Relaxed structures from a DFT study of an adatom of O on free-standing monolayer MoSi2N4

They can include metastable forms and reference structures, such as a clean host or a free molecule. Learned potentials proposed many of the starting structures, and made any amorphous part.

A slab (Mo36N144OSi72), relaxed in r2SCAN+rVV10:
253
Lattice="17.3378 0 0 -8.6689 15.015 0 0 0 23" pbc="T T F"
N 1.443 0.833 6.877
N 4.333 0.834 6.877
N 7.224 0.835 6.874
N 10.115 0.834 6.877
N 13.005 0.833 6.877
N 15.893 0.841 6.854
N 0 3.338 6.875
N 2.889 3.335 6.877
N 5.779 3.337 6.873
N 8.669 3.337 6.873
N 11.559 3.335 6.877
N 14.448 3.338 6.875
N -1.445 5.84 6.871
N 1.445 5.839 6.874
N 4.335 5.839 6.874
N 7.224 5.839 6.873
N 10.113 5.839 6.874
N 13.003 5.839 6.874
N -2.89 8.342 6.871
N 0 8.342 6.871
N 2.89 8.342 6.874
N 5.78 8.343 6.877
N 8.668 8.343 6.877
N 11.558 8.342 6.874
N -4.334 10.844 6.871
N -1.445 10.844 6.871
N 1.444 10.844 6.872
N 4.334 10.843 6.876
N 7.224 10.846 6.877
N 10.115 10.843 6.875
N -5.778 13.346 6.875
N -2.89 13.347 6.874
N 0 13.347 6.874
N 2.888 13.346 6.876
N 5.773 13.343 6.854
N 8.675 13.343 6.854
Si 7.224 14.181 7.328
Si -0.002 1.669 7.369
Si 2.888 1.667 7.373
Si 5.779 1.669 7.37
Si 8.669 1.669 7.37
Si 11.56 1.667 7.374
Si 14.45 1.669 7.369
Si -1.445 4.173 7.369
Si 1.445 4.171 7.371
Si 4.334 4.17 7.37
Si 7.224 4.171 7.369
Si 10.113 4.17 7.37
Si 13.003 4.171 7.371
Si -2.89 6.674 7.368
Si 0 6.674 7.368
Si 2.89 6.673 7.369
Si 5.78 6.673 7.37
Si 8.668 6.673 7.37
Si 11.558 6.673 7.369
Si -4.334 9.176 7.368
Si -1.445 9.176 7.367
Si 1.444 9.176 7.368
Si 4.334 9.176 7.371
Si 7.224 9.178 7.374
Si 10.114 9.176 7.371
Si -5.778 11.677 7.37
Si -2.889 11.678 7.368
Si 0 11.678 7.368
Si 2.888 11.677 7.37
Si 5.778 11.68 7.37
Si 8.67 11.68 7.37
Si -7.225 14.179 7.369
Si -4.334 14.181 7.371
Si -1.445 14.181 7.369
Si 1.445 14.181 7.372
Si 4.335 14.179 7.37
N -0.004 1.675 9.106
N 2.884 1.665 9.109
N 5.778 1.668 9.104
N 8.67 1.668 9.104
N 11.564 1.665 9.109
N 14.452 1.675 9.106
N -1.445 4.177 9.104
N 1.443 4.172 9.106
N 4.334 4.17 9.104
N 7.224 4.171 9.104
N 10.114 4.17 9.104
N 13.005 4.172 9.106
N -2.889 6.676 9.102
N -0.001 6.676 9.102
N 2.889 6.674 9.103
N 5.78 6.674 9.104
N 8.668 6.674 9.104
N 11.559 6.674 9.103
N -4.332 9.175 9.102
N -1.445 9.176 9.102
N 1.442 9.175 9.102
N 4.333 9.176 9.107
N 7.224 9.182 9.109
N 10.115 9.176 9.107
N -5.774 11.675 9.104
N -2.888 11.676 9.102
N -0.002 11.676 9.102
N 2.884 11.675 9.104
N 5.772 11.679 9.107
N 8.676 11.679 9.107
N -7.221 14.174 9.106
N -4.334 14.179 9.107
N -1.445 14.18 9.103
N 1.444 14.179 9.107
N 4.331 14.174 9.107
N 7.224 14.181 9.052
Mo 5.781 0 10.346
Mo 8.667 0 10.346
Mo -1.445 2.511 10.348
Mo 1.437 2.506 10.349
Mo 4.33 2.5 10.347
Mo 7.224 2.502 10.346
Mo 10.118 2.5 10.347
Mo 13.011 2.506 10.349
Mo -2.889 5.01 10.346
Mo -0.001 5.01 10.346
Mo 2.89 5.006 10.345
Mo 5.779 5.005 10.346
Mo 8.669 5.005 10.346
Mo 11.558 5.006 10.345
Mo -4.333 7.508 10.346
Mo -1.445 7.509 10.346
Mo 1.443 7.508 10.346
Mo 4.333 7.506 10.346
Mo 7.224 7.512 10.347
Mo 10.114 7.506 10.346
Mo -5.775 10.008 10.346
Mo -2.888 10.009 10.346
Mo -0.002 10.009 10.346
Mo 2.885 10.008 10.346
Mo 5.773 10.015 10.349
Mo 8.675 10.015 10.349
Mo -7.216 12.508 10.349
Mo -4.331 12.51 10.346
Mo -1.445 12.51 10.346
Mo 1.441 12.51 10.346
Mo 4.326 12.508 10.349
Mo 7.224 12.534 10.341
Mo -5.781 15.006 10.349
Mo 2.891 15.006 10.349
Mo 5.797 15.005 10.339
Mo 8.651 15.005 10.339
N 7.224 14.183 11.442
N -0.012 1.668 11.585
N 2.884 1.665 11.587
N 5.778 1.668 11.588
N 8.669 1.668 11.588
N 11.564 1.665 11.587
N 14.459 1.668 11.585
N -1.445 4.179 11.585
N 1.445 4.174 11.583
N 4.333 4.17 11.588
N 7.224 4.171 11.588
N 10.114 4.17 11.588
N 13.003 4.174 11.583
N -2.889 6.676 11.589
N -0.001 6.676 11.589
N 2.889 6.673 11.587
N 5.779 6.674 11.588
N 8.669 6.674 11.588
N 11.558 6.673 11.587
N -4.332 9.175 11.589
N -1.445 9.176 11.589
N 1.442 9.175 11.589
N 4.332 9.174 11.583
N 7.224 9.182 11.587
N 10.116 9.174 11.583
N -5.772 11.674 11.586
N -2.888 11.677 11.589
N -0.002 11.677 11.589
N 2.882 11.674 11.586
N 5.773 11.688 11.587
N 8.675 11.688 11.586
N -7.229 14.171 11.587
N -4.332 14.179 11.583
N -1.445 14.181 11.588
N 1.442 14.179 11.584
N 4.339 14.171 11.587
Si -0.031 1.628 13.342
Si 14.479 1.628 13.342
Si 2.876 1.66 13.329
Si 5.776 1.667 13.326
Si 8.672 1.667 13.326
Si 11.572 1.66 13.329
Si -1.445 4.159 13.329
Si 1.438 4.161 13.325
Si 4.331 4.169 13.326
Si 7.224 4.171 13.326
Si 10.117 4.168 13.326
Si 13.01 4.161 13.325
Si -2.889 6.67 13.327
Si -0.001 6.67 13.327
Si 2.889 6.673 13.326
Si 5.779 6.677 13.326
Si 8.668 6.677 13.326
Si 11.559 6.673 13.326
Si -4.337 9.178 13.327
Si -1.445 9.176 13.327
Si 1.447 9.178 13.327
Si 4.339 9.186 13.325
Si 7.224 9.191 13.329
Si 10.109 9.186 13.325
Si -5.79 11.684 13.329
Si -2.893 11.679 13.327
Si 0.003 11.679 13.327
Si 2.9 11.684 13.33
Si 5.798 11.727 13.343
Si 8.649 11.726 13.343
Si -7.276 14.173 13.343
Si -4.346 14.179 13.325
Si -1.445 14.18 13.326
Si 1.456 14.179 13.325
Si 4.386 14.173 13.343
N 1.438 0.831 13.812
N 4.331 0.834 13.812
N 7.224 0.835 13.815
N 10.117 0.834 13.812
N 13.01 0.831 13.812
N 0 3.327 13.8
N 2.888 3.334 13.812
N 5.778 3.336 13.815
N 8.669 3.336 13.816
N 11.56 3.333 13.812
N 14.448 3.326 13.8
N -1.445 5.835 13.815
N 1.445 5.835 13.813
N 4.335 5.839 13.815
N 7.224 5.84 13.816
N 10.113 5.839 13.815
N 13.003 5.835 13.813
N -2.891 8.341 13.817
N 0.001 8.341 13.817
N 2.893 8.343 13.813
N 5.781 8.345 13.812
N 8.667 8.345 13.812
N 11.555 8.343 13.813
N -4.338 10.846 13.815
N -1.445 10.845 13.817
N 1.448 10.846 13.816
N 4.343 10.849 13.8
N 10.105 10.849 13.8
N 7.224 10.851 13.812
N -2.893 13.349 13.813
N 0.003 13.349 13.813
N -5.788 13.352 13.8
N 2.898 13.352 13.801
N 15.893 0.829 13.867
N 5.783 13.348 13.871
N 8.664 13.349 13.87
Si 7.224 14.183 14.619
O 7.225 14.197 16.146

A slab (Mo36N144OSi72, net moment 2 μB), relaxed in r2SCAN+rVV10:
253
Lattice="17.3378 0 0 -8.6689 15.015 0 0 0 23" pbc="T T F"
N 1.444 0.834 6.904
N 4.333 0.834 6.906
N 7.224 0.835 6.906
N 10.114 0.834 6.906
N 13.004 0.834 6.905
N 15.892 0.841 6.884
N 0 3.339 6.902
N 2.889 3.336 6.906
N 5.779 3.337 6.905
N 8.668 3.337 6.906
N 11.558 3.336 6.907
N 14.447 3.339 6.903
N -1.446 5.84 6.903
N 1.445 5.839 6.905
N 4.334 5.839 6.906
N 7.224 5.839 6.906
N 10.113 5.839 6.906
N 13.002 5.839 6.906
N -2.89 8.341 6.903
N -0.001 8.342 6.903
N 2.889 8.341 6.905
N 5.779 8.342 6.907
N 8.668 8.342 6.907
N 11.558 8.341 6.906
N -4.334 10.843 6.903
N -1.446 10.844 6.903
N 1.443 10.843 6.902
N 4.332 10.843 6.902
N 7.224 10.845 6.905
N 10.115 10.843 6.903
N -5.778 13.346 6.902
N -2.89 13.347 6.905
N -0.001 13.347 6.905
N 2.887 13.346 6.902
N 5.773 13.343 6.883
N 8.674 13.343 6.884
Si -0.003 1.669 7.397
Si 2.887 1.667 7.402
Si 5.778 1.668 7.401
Si 8.669 1.668 7.401
Si 11.56 1.667 7.403
Si 14.45 1.669 7.398
Si -1.445 4.172 7.399
Si 1.444 4.171 7.4
Si 4.334 4.17 7.401
Si 7.224 4.171 7.401
Si 10.114 4.17 7.402
Si 13.003 4.17 7.401
Si -2.89 6.673 7.4
Si -0.001 6.673 7.399
Si 2.889 6.673 7.4
Si 5.779 6.674 7.401
Si 8.668 6.674 7.402
Si 11.558 6.673 7.401
Si -4.335 9.176 7.4
Si -1.446 9.176 7.399
Si 1.444 9.175 7.399
Si 4.334 9.176 7.4
Si 7.224 9.178 7.403
Si 10.113 9.176 7.401
Si -5.779 11.678 7.399
Si -2.89 11.678 7.399
Si -0.001 11.678 7.399
Si 2.888 11.678 7.398
Si 5.777 11.679 7.397
Si 8.67 11.68 7.398
Si -7.225 14.179 7.397
Si -4.335 14.18 7.4
Si -1.445 14.181 7.4
Si 1.445 14.18 7.4
Si 4.334 14.178 7.397
Si 7.223 14.181 7.361
N -0.005 1.674 9.132
N 2.885 1.666 9.137
N 5.778 1.669 9.136
N 8.67 1.669 9.136
N 11.563 1.665 9.138
N 14.452 1.675 9.133
N -1.446 4.174 9.133
N 1.444 4.171 9.135
N 4.334 4.17 9.136
N 7.224 4.171 9.136
N 10.114 4.17 9.136
N 13.004 4.17 9.136
N -2.89 6.675 9.135
N -0.001 6.674 9.134
N 2.889 6.673 9.135
N 5.78 6.674 9.136
N 8.668 6.674 9.136
N 11.558 6.673 9.136
N -4.334 9.175 9.135
N -1.446 9.176 9.134
N 1.443 9.175 9.134
N 4.334 9.176 9.135
N 7.224 9.181 9.138
N 10.113 9.177 9.136
N -5.777 11.676 9.133
N -2.889 11.677 9.134
N -0.002 11.677 9.134
N 2.885 11.676 9.133
N 5.771 11.679 9.132
N 8.676 11.679 9.133
N -7.222 14.174 9.132
N -4.335 14.18 9.135
N -1.445 14.181 9.135
N 1.445 14.18 9.135
N 4.33 14.174 9.132
N 7.223 14.18 9.085
Mo 5.778 0 10.377
Mo 8.669 0 10.377
Mo -1.445 2.506 10.378
Mo 1.439 2.503 10.379
Mo 4.331 2.501 10.378
Mo 7.224 2.502 10.378
Mo 10.116 2.501 10.379
Mo 13.009 2.502 10.38
Mo -2.89 5.006 10.377
Mo -0.001 5.006 10.377
Mo 2.889 5.004 10.377
Mo 5.779 5.005 10.378
Mo 8.669 5.005 10.379
Mo 11.559 5.004 10.378
Mo -4.335 7.507 10.378
Mo -1.445 7.508 10.377
Mo 1.444 7.507 10.377
Mo 4.334 7.508 10.377
Mo 7.224 7.511 10.379
Mo 10.113 7.508 10.378
Mo -5.778 10.009 10.377
Mo -2.89 10.01 10.377
Mo -0.001 10.009 10.377
Mo 2.888 10.009 10.376
Mo 5.776 10.014 10.379
Mo 8.671 10.015 10.38
Mo -7.221 12.511 10.378
Mo -4.334 12.511 10.377
Mo -1.445 12.512 10.377
Mo 1.443 12.511 10.376
Mo 4.33 12.51 10.377
Mo 7.224 12.531 10.367
Mo -5.782 15.01 10.379
Mo 2.891 15.01 10.379
Mo 5.795 15.005 10.367
Mo 8.652 15.005 10.367
N 7.223 14.18 11.489
N -0.012 1.665 11.619
N 2.883 1.665 11.62
N 5.778 1.668 11.62
N 8.669 1.668 11.62
N 11.564 1.664 11.621
N 14.462 1.664 11.622
N -1.445 4.175 11.618
N 1.444 4.172 11.617
N 4.333 4.17 11.62
N 7.224 4.171 11.62
N 10.114 4.17 11.62
N 13.004 4.171 11.618
N -2.89 6.674 11.62
N -0.001 6.674 11.619
N 2.889 6.673 11.619
N 5.779 6.674 11.62
N 8.668 6.674 11.62
N 11.558 6.673 11.62
N -4.334 9.176 11.62
N -1.445 9.176 11.62
N 1.443 9.175 11.619
N 4.333 9.175 11.617
N 7.223 9.183 11.621
N 10.114 9.176 11.618
N -5.776 11.676 11.618
N -2.89 11.678 11.619
N -0.001 11.677 11.619
N 2.885 11.676 11.617
N 5.775 11.69 11.619
N 8.672 11.693 11.622
N -7.233 14.172 11.62
N -4.334 14.18 11.617
N -1.446 14.181 11.619
N 1.443 14.18 11.617
N 4.342 14.171 11.619
Si -0.024 1.634 13.364
Si 14.475 1.633 13.369
Si 2.879 1.662 13.359
Si 5.776 1.667 13.357
Si 8.672 1.666 13.358
Si 11.569 1.662 13.36
Si -1.445 4.16 13.359
Si 1.438 4.162 13.355
Si 4.331 4.169 13.357
Si 7.224 4.171 13.358
Si 10.117 4.169 13.358
Si 13.01 4.162 13.357
Si -2.89 6.67 13.358
Si -0.001 6.67 13.357
Si 2.888 6.673 13.357
Si 5.779 6.677 13.357
Si 8.668 6.677 13.358
Si 11.559 6.673 13.358
Si -4.337 9.178 13.358
Si -1.446 9.175 13.357
Si 1.446 9.177 13.357
Si 4.337 9.184 13.356
Si 7.224 9.188 13.36
Si 10.109 9.186 13.357
Si -5.789 11.684 13.359
Si -2.893 11.679 13.357
Si 0.001 11.679 13.357
Si 2.897 11.682 13.358
Si 5.794 11.71 13.363
Si 8.652 11.719 13.369
Si -7.266 14.177 13.364
Si -4.345 14.179 13.355
Si -1.446 14.18 13.357
Si 1.453 14.179 13.356
Si 4.369 14.178 13.363
N 1.439 0.831 13.849
N 4.331 0.834 13.846
N 7.223 0.834 13.848
N 10.116 0.834 13.846
N 13.009 0.83 13.849
N -0.001 3.326 13.836
N 2.887 3.334 13.846
N 5.778 3.336 13.848
N 8.669 3.336 13.848
N 11.56 3.334 13.847
N 14.449 3.326 13.838
N -1.445 5.835 13.848
N 1.444 5.836 13.846
N 4.334 5.839 13.848
N 7.224 5.84 13.848
N 10.113 5.839 13.848
N 13.003 5.836 13.847
N -2.891 8.341 13.848
N 0 8.341 13.848
N 2.891 8.342 13.846
N 5.78 8.345 13.846
N 8.667 8.345 13.847
N 11.555 8.343 13.847
N -4.338 10.846 13.848
N -1.446 10.845 13.848
N 1.446 10.845 13.847
N 4.34 10.848 13.836
N 7.223 10.852 13.849
N 10.105 10.85 13.838
N -2.893 13.348 13.846
N 0.001 13.348 13.846
N -5.789 13.351 13.836
N 2.896 13.35 13.836
N 15.897 0.832 13.91
N 5.776 13.345 13.895
N 8.668 13.352 13.91
Si 7.213 14.175 14.55
O 7.12 14.124 16.117

A slab (Mo36N144OSi72), relaxed in r2SCAN+rVV10:
253
Lattice="17.3378 0 0 -8.6689 15.015 0 0 0 23" pbc="T T F"
N 1.441 0.837 7.475
N 4.331 0.836 7.462
N 7.223 0.834 7.454
N 10.114 0.834 7.453
N 13.006 0.836 7.461
N 15.896 0.836 7.474
N 0 3.333 7.474
N 2.888 3.336 7.465
N 5.778 3.337 7.455
N 8.668 3.337 7.451
N 11.558 3.337 7.452
N 14.449 3.336 7.462
N -1.444 5.836 7.461
N 1.444 5.835 7.464
N 4.333 5.839 7.457
N 7.223 5.84 7.453
N 10.113 5.84 7.451
N 13.003 5.84 7.452
N -2.889 8.342 7.453
N 0 8.34 7.457
N 2.89 8.34 7.457
N 5.779 8.342 7.455
N 8.668 8.343 7.453
N 11.558 8.343 7.452
N -4.335 10.846 7.454
N -1.444 10.844 7.455
N 1.446 10.844 7.457
N 4.336 10.845 7.458
N 7.224 10.846 7.457
N 10.113 10.846 7.455
N -5.782 13.349 7.462
N -2.891 13.348 7.455
N 0 13.347 7.455
N 2.892 13.348 7.457
N 5.783 13.349 7.464
N 8.669 13.349 7.466
Si 8.669 1.668 7.948
Si 11.559 1.669 7.95
Si 7.223 4.171 7.948
Si 10.113 4.171 7.946
Si 13.003 4.171 7.949
Si -2.89 6.673 7.95
Si 8.668 6.674 7.947
Si 11.558 6.674 7.946
Si -4.334 9.176 7.948
Si 10.113 9.177 7.948
Si -0.001 1.669 7.979
Si 2.887 1.67 7.965
Si 5.778 1.669 7.951
Si 14.45 1.67 7.964
Si -1.445 4.169 7.964
Si 1.444 4.169 7.967
Si 4.333 4.171 7.953
Si 0 6.672 7.956
Si 2.889 6.672 7.955
Si 5.779 6.674 7.95
Si -1.444 9.175 7.951
Si 1.445 9.175 7.953
Si 4.334 9.176 7.952
Si 7.224 9.177 7.95
Si -5.78 11.679 7.951
Si -2.89 11.679 7.95
Si 0.001 11.678 7.951
Si 2.891 11.679 7.953
Si 5.78 11.68 7.955
Si 8.669 11.68 7.954
Si -7.226 14.183 7.965
Si -4.335 14.182 7.952
Si -1.445 14.181 7.95
Si 1.446 14.181 7.951
Si 4.336 14.182 7.956
Si 7.226 14.183 7.967
N -0.002 1.67 9.718
N 2.885 1.669 9.699
N 5.78 1.669 9.685
N 8.669 1.668 9.682
N 11.557 1.668 9.683
N 14.453 1.67 9.697
N -1.443 4.167 9.697
N 1.441 4.164 9.701
N 4.334 4.17 9.688
N 7.223 4.172 9.682
N 10.112 4.172 9.68
N 13.001 4.172 9.682
N -2.89 6.675 9.683
N 0 6.672 9.69
N 2.889 6.671 9.689
N 5.778 6.674 9.685
N 8.667 6.674 9.681
N 11.557 6.675 9.68
N -4.334 9.176 9.682
N -1.444 9.176 9.685
N 1.445 9.175 9.687
N 4.334 9.176 9.686
N 7.223 9.177 9.685
N 10.113 9.176 9.683
N -5.78 11.678 9.685
N -2.889 11.678 9.685
N 0.001 11.678 9.686
N 2.891 11.679 9.687
N 5.781 11.68 9.689
N 8.67 11.679 9.688
N -7.227 14.185 9.699
N -4.333 14.18 9.687
N -1.444 14.181 9.685
N 1.446 14.181 9.685
N 4.336 14.182 9.69
N 7.228 14.188 9.701
Mo 5.782 0 10.93
Mo 8.67 0 10.928
Mo 11.558 0.001 10.93
Mo 14.446 0.001 10.938
Mo 4.339 2.504 10.931
Mo 7.226 2.504 10.926
Mo 10.113 2.504 10.925
Mo 13 2.506 10.928
Mo -0.002 5.007 10.938
Mo 2.889 5.004 10.935
Mo 5.78 5.006 10.929
Mo 8.668 5.006 10.925
Mo 11.556 5.007 10.925
Mo 14.444 5.007 10.928
Mo -4.336 7.508 10.925
Mo -1.446 7.508 10.931
Mo 1.444 7.507 10.933
Mo 4.334 7.508 10.93
Mo 7.224 7.508 10.928
Mo 10.112 7.508 10.925
Mo -5.779 10.008 10.927
Mo -2.889 10.009 10.928
Mo 0 10.01 10.93
Mo 2.89 10.01 10.931
Mo 5.779 10.01 10.93
Mo 8.668 10.009 10.929
Mo -7.223 12.509 10.932
Mo -4.333 12.51 10.93
Mo -1.444 12.512 10.93
Mo 1.445 12.513 10.93
Mo 4.335 12.513 10.933
Mo 7.225 12.514 10.935
Mo -5.773 15.012 10.931
Mo -0.002 0.011 10.962
Mo -1.443 2.502 10.96
Mo 1.435 2.5 10.962
N 2.9 1.661 12.175
N 5.788 1.669 12.173
N 8.671 1.67 12.171
N 11.554 1.672 12.171
N 14.431 1.673 12.174
N -1.457 4.184 12.174
N 1.447 4.177 12.185
N 4.338 4.172 12.177
N 7.226 4.172 12.171
N 10.112 4.173 12.169
N 12.997 4.175 12.17
N -2.895 6.676 12.171
N -0.001 6.676 12.179
N 2.891 6.674 12.176
N 5.78 6.674 12.173
N 8.668 6.674 12.17
N 11.556 6.674 12.169
N -4.335 9.174 12.171
N -1.445 9.176 12.174
N 1.445 9.177 12.175
N 4.335 9.176 12.174
N 7.224 9.175 12.173
N 10.113 9.174 12.171
N -5.776 11.67 12.174
N -2.888 11.677 12.174
N 0.001 11.678 12.174
N 2.889 11.678 12.175
N 5.779 11.677 12.176
N 8.67 11.675 12.178
N -7.212 14.176 12.175
N -4.33 14.178 12.177
N -1.442 14.181 12.174
N 1.445 14.181 12.174
N 4.331 14.181 12.179
N 7.221 14.176 12.185
N -0.005 1.672 12.261
Si 2.98 1.701 13.88
Si 5.81 1.671 13.907
Si 8.677 1.67 13.905
Si 11.551 1.67 13.906
Si 14.421 1.672 13.904
Si -1.462 4.193 13.904
Si 1.433 4.181 13.917
Si 4.342 4.181 13.912
Si 7.228 4.174 13.905
Si 10.112 4.173 13.903
Si 12.996 4.175 13.905
Si -2.895 6.68 13.906
Si -0.002 6.677 13.914
Si 2.889 6.678 13.91
Si 5.781 6.676 13.907
Si 8.668 6.674 13.904
Si 11.556 6.673 13.903
Si -4.332 9.169 13.905
Si -1.443 9.175 13.909
Si 1.445 9.177 13.91
Si 4.334 9.176 13.908
Si 7.223 9.173 13.907
Si 10.113 9.17 13.905
Si -5.766 11.651 13.907
Si -2.883 11.673 13.908
Si 0.003 11.677 13.909
Si 2.889 11.678 13.91
Si 5.775 11.676 13.91
Si 8.664 11.667 13.912
Si -7.207 14.086 13.88
Si -4.319 14.172 13.909
Si -1.436 14.178 13.908
Si 1.446 14.18 13.909
Si 4.33 14.181 13.914
Si 7.21 14.186 13.917
Si -0.033 1.688 14.106
N 1.547 0.775 14.324
N 4.374 0.831 14.408
N 7.24 0.831 14.405
N 10.112 0.833 14.404
N 12.983 0.835 14.405
N 15.823 0.822 14.405
N 2.894 3.34 14.408
N 5.786 3.339 14.403
N 8.67 3.338 14.4
N 11.553 3.339 14.4
N 14.437 3.344 14.399
N -0.025 3.405 14.406
N 1.448 5.85 14.409
N 4.336 5.844 14.407
N 7.225 5.841 14.402
N 10.112 5.84 14.4
N 12.999 5.843 14.401
N -1.455 5.857 14.405
N -2.889 8.344 14.404
N 0.001 8.345 14.407
N 2.891 8.344 14.406
N 5.779 8.342 14.404
N 8.668 8.34 14.402
N 11.558 8.34 14.401
N -4.323 10.832 14.406
N -1.44 10.842 14.405
N 1.446 10.844 14.406
N 4.333 10.842 14.405
N 7.221 10.84 14.407
N 10.116 10.838 14.404
N -5.756 13.314 14.408
N -2.879 13.341 14.406
N 0.004 13.344 14.405
N 2.887 13.344 14.407
N 5.772 13.339 14.409
N 8.668 13.341 14.408
O 0.821 1.196 15.549
